Computed properties of K2Ge2Br4ICl (Pm)

This crystal was built from KGeF2Cl (P21/m; itself a constructed crystal) by replacing 50% of the Cl by I in an ordered pattern, then replacing F by Br.

Structure relaxed by r2SCAN in the program VASP. Also run on that structure: the hybrid HSE06 (VASP).

Computing times, on virtual CPUs of a shared Intel Xeon server
Method | k-points | One run
r2SCAN (VASP) | 4×3×3 | not given
r2SCAN (GPAW) | 4×3×3 | 5.2 min on 4 CPUs
mTASK (VASP) | 4×3×3 | not given
SCAN (VASP) | 4×3×3 | not given
DD-PBE0 (VASP) | 2×2×2 | not given
HSE06 (VASP) | 3×2×2 | not given
One run is the wall time to compute the 10-atom cell from scratch, at fixed geometry with those k-points, plus any analysis of its bands, orbitals and charges, which differs between methods. One run of DD-PBE0 (VASP) leaves out the run for its permittivity. Semilocal runs correct the energies, forces and stresses of HSE06 (VASP) for a coarse k-mesh, and a single run's time leaves them out.

An atom moved by 0.8 Å as the cell relaxed, so its bonds may not be those that it was built with. The cell's proportions changed by 23% as it relaxed. Spin-orbit coupling is left out of the properties listed below, though the crystal holds I. The formation energy's elemental references include the Br2 molecule and the I2 molecule. The HSE06 k-mesh is coarse, which can put its gap about 0.05 eV off.

The crystal is monoclinic (Pm). Its primitive cell in JSON:
{"lattice_angstrom": [[6.1268, 0.0, -0.0725], [0.0, 7.4143, 0.0], [-2.3145, 0.0, 7.7084]], "species": ["Br", "Br", "Br", "Br", "I", "Cl", "K", "K", "Ge", "Ge"], "fractional": [[0.3072, 0.9961, 0.6758], [0.6774, 0.0004, 0.3239], [0.6774, 0.4996, 0.3239], [0.3072, 0.5039, 0.6758], [0.8642, 0.25, 0.8766], [0.1771, 0.75, 0.1057], [0.1843, 0.25, 0.318], [0.826, 0.75, 0.7049], [0.4243, 0.25, 0.8879], [0.5548, 0.75, 0.1076]]}

Method | Band gap (eV) | Formation energy (eV/atom) | Volume per atom (Å³)
r2SCAN | 2.77 | −1.261 | 34.89
HSE06 | 3.17 | n/a | n/a

In r2SCAN the gap is indirect; the valence edge is mainly I p, Br p and Ge s. The hybrid DD-PBE0 in the program VASP disagrees on the band gap, giving 4.16 eV.

At 0 K, the machine-learned potential SevenNet-l3i5+D3(BJ) finds a vibration that is very soft or unstable.